Relaxed surfaces of SCu2 (P-3m1)

Miller indices refer to the conventional cell with roughly a = 3.9 Å, c = 3.7 Å. A slab's termination, or an adsorbate's site, needn't be the most stable one. Unless it was free, the lattice is the bulk crystal's, which may come from another functional.

A (02-21) slab (20 Cu and 10 S atoms), relaxed in r2SCAN+rVV10 with the first 12 atoms held:
30
Lattice="3.6916 0 0 -1.8458 7.7644 0 0 0 28.3755" pbc="T T F"
Cu 0 3.251 11.44
S 1.846 1.908 12.003
Cu 0 0.564 12.565
Cu 0 6.475 12.897
S 1.846 5.132 13.459
Cu 0 3.788 14.022
Cu 1.846 1.934 14.354
S 0 0.591 14.916
Cu 0 7.012 15.479
Cu 1.846 5.159 15.81
S 0 3.815 16.373
Cu 1.846 2.472 16.935
S 1.846 5.255 6.714
Cu 0 6.053 7.377
Cu 1.846 3.278 7.623
S 0 1.942 8.473
Cu 1.846 0.324 8.943
Cu 1.846 6.156 8.951
Cu 1.846 2.657 9.895
S 0 6.325 10.414
Cu 1.846 4.938 11.115
Cu 0 0.785 17.26
S 0 7.162 17.961
Cu 0 3.066 18.48
Cu 0 5.398 19.432
Cu 1.846 7.332 19.424
S 1.846 3.781 19.902
Cu 0 2.445 20.753
Cu 0 7.434 20.999
S 0 0.468 21.662

A (01-11) slab (14 Cu and 7 S atoms), relaxed in r2SCAN+rVV10 with the first 9 atoms held:
21
Lattice="3.6916 0 0 -1.8458 4.7684 0 0 0 28.6225" pbc="T T F"
Cu 0 1.932 11.814
S 1.846 0.481 11.939
Cu 1.846 3.799 12.064
Cu 0 4.557 14.186
S 1.846 3.106 14.311
Cu 0 1.655 14.436
Cu 1.846 2.414 16.558
S 0 0.963 16.683
Cu 0 4.28 16.808
S 0 0.168 6.407
Cu 0 3.606 6.888
Cu 1.846 1.254 7.555
Cu 1.846 3.947 8.477
S 0 2.461 8.949
Cu 1.846 2.054 10.206
Cu 1.846 4.158 18.416
S 0 3.751 19.674
Cu 1.846 2.266 20.145
Cu 0 0.19 21.067
Cu 0 2.606 21.734
S 1.846 1.276 22.216
